Relaxed structures: R-3m NaHoS2(0001) on P63mc BeO(10-10)

6 cells of NaHoS2(0001) on 7 of BeO(10-10), with [1-100] along [2-423]; the film is strained by +4.4% and −2.1% in the plane and −0.7% along its normal. The learned potential PET-MAD placed the film on the substrate, for up to three pairs of terminations. DFT then relaxed up to 6 Å on each side of the interface, with the rest of the substrate held and the rest of the film rigid, and the same atoms of each slab alone.

The interface (98 Be, 18 Ho, 18 Na, 98 O and 36 S atoms), relaxed in r2SCAN+rVV10:
268
Lattice="-5.3774 4.3662 0 -8.0661 -8.7324 0 0 0 50.4" pbc="T T F"
O -10.756 -5.989 7.441
O -8.067 -5.989 7.441
O -10.756 -1.623 7.441
O -8.067 -1.623 7.441
O -5.379 -1.623 7.441
O -2.69 -1.623 7.441
O -5.379 2.743 7.441
Be -10.756 -4.506 7.664
Be -8.068 -4.506 7.664
Be -5.379 -4.506 7.664
Be -8.068 -0.14 7.664
Be -5.379 -0.14 7.664
Be -2.69 -0.14 7.664
Be -5.379 4.226 7.664
Be -9.411 -6.535 8.075
Be -6.723 -6.535 8.075
O -12.101 -3.828 8.141
O -9.412 -3.828 8.141
O -6.724 -3.828 8.141
O -4.035 -3.828 8.141
Be -9.411 -2.169 8.075
Be -6.723 -2.169 8.075
Be -4.034 -2.169 8.075
O -6.724 0.538 8.141
O -4.035 0.538 8.141
O -1.346 0.538 8.141
Be -6.723 2.197 8.075
Be -4.034 2.197 8.075
O -9.412 -6.01 9.733
O -6.723 -6.01 9.733
O -9.412 -1.644 9.733
O -6.723 -1.644 9.733
O -4.034 -1.644 9.733
O -6.723 2.722 9.733
O -4.034 2.722 9.733
Be -12.099 -4.381 9.764
Be -9.41 -4.381 9.764
Be -6.722 -4.381 9.764
Be -9.41 -0.015 9.764
Be -6.722 -0.015 9.764
Be -4.033 -0.015 9.764
Be -1.344 -0.015 9.764
O -8.066 -8.195 10.492
Be -10.755 -6.539 10.485
Be -8.066 -6.539 10.485
O -10.755 -3.829 10.492
O -8.066 -3.829 10.492
O -5.377 -3.829 10.492
Be -10.755 -2.173 10.485
Be -8.066 -2.173 10.485
Be -5.378 -2.173 10.485
Be -2.689 -2.173 10.485
O -8.066 0.537 10.492
O -5.377 0.537 10.492
O -2.689 0.537 10.492
Be -5.378 2.193 10.485
O -10.755 -6.016 12.046
O -8.066 -6.016 12.046
Be -10.755 -4.366 12.046
Be -8.066 -4.366 12.046
Be -5.377 -4.366 12.046
O -10.755 -1.65 12.046
O -8.066 -1.65 12.046
O -5.377 -1.65 12.046
O -2.689 -1.65 12.046
Be -8.066 0 12.046
Be -5.377 0 12.046
Be -2.689 0 12.046
Be 0 0 12.046
O -5.377 2.716 12.046
Be -9.41 -6.55 12.822
Be -6.722 -6.549 12.822
O -12.099 -3.833 12.822
O -9.41 -3.833 12.822
O -6.722 -3.833 12.822
O -4.033 -3.833 12.822
Be -9.41 -2.183 12.822
Be -6.722 -2.183 12.822
Be -4.033 -2.183 12.822
O -6.722 0.533 12.822
O -4.033 0.533 12.822
O -1.344 0.533 12.822
Be -6.722 2.183 12.822
Be -4.033 2.183 12.822
O -9.41 -6.016 14.375
O -6.722 -6.016 14.375
Be -12.099 -4.366 14.375
Be -9.41 -4.366 14.375
Be -6.722 -4.366 14.375
Be -4.033 -4.366 14.375
O -9.41 -1.65 14.375
O -6.722 -1.65 14.375
O -4.033 -1.65 14.375
Be -6.722 0 14.375
Be -4.033 0 14.375
Be -1.344 0 14.375
O -6.722 2.716 14.375
O -4.033 2.716 14.375
O -8.066 -8.2 15.151
Be -8.066 -6.549 15.151
O -10.755 -3.833 15.151
O -8.066 -3.833 15.151
O -5.377 -3.833 15.151
Be -10.755 -2.183 15.151
Be -8.066 -2.183 15.151
Be -5.377 -2.183 15.151
Be -2.689 -2.183 15.151
O -8.066 0.533 15.151
O -5.377 0.533 15.151
O -2.689 0.533 15.151
Be -5.377 2.183 15.151
Be -2.689 2.183 15.151
O -10.755 -6.016 16.703
O -8.066 -6.016 16.703
Be -10.755 -4.366 16.703
Be -8.066 -4.366 16.703
Be -5.377 -4.366 16.703
O -10.755 -1.65 16.703
O -8.066 -1.65 16.703
O -5.377 -1.65 16.703
O -2.689 -1.65 16.703
Be -8.066 0 16.703
Be -5.377 0 16.703
Be -2.689 0 16.703
Be 0 0 16.703
O -5.377 2.716 16.703
Be -9.41 -6.55 17.48
Be -6.722 -6.549 17.48
O -12.099 -3.833 17.48
O -9.41 -3.833 17.48
O -6.722 -3.833 17.48
O -4.033 -3.833 17.48
Be -9.41 -2.183 17.48
Be -6.722 -2.183 17.48
Be -4.033 -2.183 17.48
O -6.722 0.533 17.48
O -4.033 0.533 17.48
O -1.344 0.533 17.48
Be -6.722 2.183 17.48
Be -4.033 2.183 17.48
O -9.416 -6.014 19.04
O -6.724 -6.012 19.041
Be -12.099 -4.361 19.03
Be -9.409 -4.356 19.041
Be -6.721 -4.35 19.049
Be -4.039 -4.354 19.038
O -9.411 -1.649 19.043
O -6.716 -1.649 19.041
O -4.032 -1.647 19.044
Be -6.712 0.009 19.039
Be -1.353 0.008 19.04
O -6.718 2.718 19.048
O -4.036 2.717 19.043
Be -4.033 0.011 19.053
O -8.062 -8.193 19.786
Be -8.07 -6.549 19.774
O -10.763 -3.827 19.792
O -8.072 -3.828 19.794
O -5.373 -3.83 19.798
Be -10.761 -2.19 19.776
Be -8.057 -2.203 19.769
Be -5.372 -2.198 19.792
Be -2.691 -2.188 19.784
O -8.064 0.54 19.78
O -5.379 0.535 19.802
O -2.684 0.535 19.8
Be -5.374 2.157 19.787
Be -2.695 2.161 19.783
Be -8.066 -8.703 21.368
O -10.765 -6.005 21.4
O -8.082 -6.004 21.39
Be -10.766 -4.351 21.401
O -5.372 -1.658 21.423
O -2.687 -1.651 21.417
O -10.756 -1.648 21.411
O -8.052 -1.647 21.393
Be -8.06 0.021 21.367
O -5.375 2.729 21.433
Be -8.068 -4.35 21.472
Be -5.376 -4.352 21.472
Be -5.371 0.001 21.495
Be -2.693 0.008 21.483
Be -9.423 -6.658 21.915
Be -6.746 -6.628 21.941
Be -9.394 -2.305 21.871
Be -6.712 -2.332 21.932
Be -6.724 2.045 21.919
Be -4.032 -2.315 21.959
Be -4.026 2.048 21.968
O -12.106 -3.784 22.098
O -9.438 -3.797 22.077
O -6.724 -3.817 22.072
O -4.004 -3.825 22.078
O -6.744 0.55 22.083
O -4.029 0.559 22.085
O -1.32 0.574 22.073
Na -8.134 -8.636 23.945
Na -8.111 -0.108 24.046
Na -10.633 -3.523 24.074
S -7.272 -6.355 25.28
S -8.588 -2.557 25.349
S -11.405 -5.603 25.367
S -4.587 -3.292 25.498
S -5.964 0.314 25.528
S -1.937 -0.497 25.564
Ho -9.067 -4.873 26.815
Ho -6.382 -1.912 26.921
Ho -10.434 -1.169 26.871
Ho -3.751 0.94 26.892
Ho -13.144 -4.139 27.046
Ho -7.76 1.707 27.021
S -6.911 -4.183 28.339
S -10.855 -3.429 28.339
S -9.554 -7.002 28.388
S -8.251 -0.546 28.439
S -4.205 -1.215 28.478
S -5.497 2.407 28.49
Na -7.323 -6.339 30.188
Na -11.357 -5.612 30.188
Na -4.635 -3.428 30.188
Na -8.668 -2.701 30.188
Na -1.946 -0.518 30.188
Na -5.979 0.21 30.188
S -9.103 -4.862 31.952
S -13.136 -4.134 31.952
S -6.414 -1.951 31.952
S -10.447 -1.223 31.952
S -3.725 0.96 31.952
S -7.758 1.688 31.952
Ho -9.566 -7.067 33.441
Ho -6.877 -4.157 33.441
Ho -10.91 -3.429 33.441
Ho -4.189 -1.246 33.441
Ho -8.222 -0.518 33.441
Ho -5.533 2.393 33.441
S -7.337 -6.361 34.93
S -11.37 -5.633 34.93
S -4.649 -3.45 34.93
S -8.682 -2.722 34.93
S -1.96 -0.539 34.93
S -5.993 0.189 34.93
Na -9.116 -4.884 36.694
Na -13.149 -4.156 36.694
Na -6.427 -1.973 36.694
Na -10.46 -1.245 36.694
Na -3.739 0.938 36.694
Na -7.772 1.665 36.694
S -9.54 -7.088 38.47
S -6.851 -4.178 38.47
S -10.931 -3.419 38.471
S -4.162 -1.267 38.47
S -8.243 -0.508 38.471
S -5.554 2.403 38.471
Ho -11.358 -5.663 39.934
Ho -8.669 -2.753 39.934
Ho -5.98 0.158 39.934
Ho -7.354 -6.351 40.011
Ho -4.665 -3.44 40.011
Ho -1.976 -0.529 40.011
S -9.17 -4.946 41.45
S -13.148 -4.219 41.513
S -6.481 -2.035 41.45
S -10.46 -1.309 41.513
S -3.793 0.876 41.45
S -7.771 1.602 41.513
Na -10.931 -3.547 42.854
Na -8.243 -0.636 42.854
Na -5.554 2.274 42.854

The strained slab of R-3m NaHoS2(0001) alone (18 Ho, 18 Na and 36 S atoms), relaxed in r2SCAN+rVV10:
72
Lattice="-5.3774 4.3662 0 -8.0661 -8.7324 0 0 0 32" pbc="T T F"
Na -10.901 -3.299 6.618
Na -8.212 -0.389 6.618
Na -5.524 2.522 6.618
S -7.289 -6.269 8.02
S -11.368 -5.543 7.956
S -4.6 -3.358 8.02
S -8.679 -2.633 7.955
S -1.912 -0.447 8.02
S -5.99 0.278 7.956
Ho -9.097 -4.865 9.442
Ho -6.408 -1.954 9.442
Ho -3.719 0.957 9.442
Ho -13.165 -4.096 9.513
Ho -10.476 -1.185 9.513
Ho -7.788 1.725 9.513
S -9.602 -7.039 10.963
S -6.913 -4.128 10.963
S -10.901 -3.431 10.967
S -4.224 -1.217 10.963
S -8.213 -0.52 10.967
S -5.524 2.391 10.967
Na -7.342 -6.336 12.745
Na -11.375 -5.608 12.745
Na -4.653 -3.425 12.745
Na -8.686 -2.697 12.745
Na -1.965 -0.514 12.745
Na -5.998 0.213 12.745
S -9.121 -4.858 14.509
S -13.154 -4.131 14.509
S -6.432 -1.948 14.509
S -10.465 -1.22 14.509
S -3.744 0.963 14.509
S -7.777 1.691 14.509
Ho -9.585 -7.064 15.998
Ho -6.896 -4.153 15.998
Ho -10.929 -3.425 15.998
Ho -4.207 -1.242 15.998
Ho -8.24 -0.515 15.998
Ho -5.552 2.396 15.998
S -7.356 -6.357 17.487
S -11.389 -5.63 17.487
S -4.667 -3.446 17.487
S -8.7 -2.719 17.487
S -1.978 -0.536 17.487
S -6.011 0.192 17.487
Na -9.134 -4.88 19.251
Na -13.168 -4.153 19.251
Na -6.446 -1.97 19.251
Na -10.479 -1.242 19.251
Na -3.757 0.941 19.251
Na -7.79 1.669 19.251
S -9.558 -7.085 21.027
S -6.87 -4.174 21.027
S -10.95 -3.415 21.029
S -4.181 -1.263 21.027
S -8.261 -0.505 21.029
S -5.572 2.406 21.029
Ho -11.376 -5.66 22.491
Ho -8.688 -2.749 22.491
Ho -5.999 0.162 22.491
Ho -7.372 -6.347 22.569
Ho -4.684 -3.436 22.569
Ho -1.995 -0.526 22.569
S -9.188 -4.942 24.007
S -6.5 -2.032 24.007
S -3.811 0.879 24.007
S -13.167 -4.216 24.07
S -10.478 -1.305 24.07
S -7.79 1.606 24.07
Na -10.95 -3.544 25.411
Na -8.261 -0.633 25.411
Na -5.572 2.278 25.411
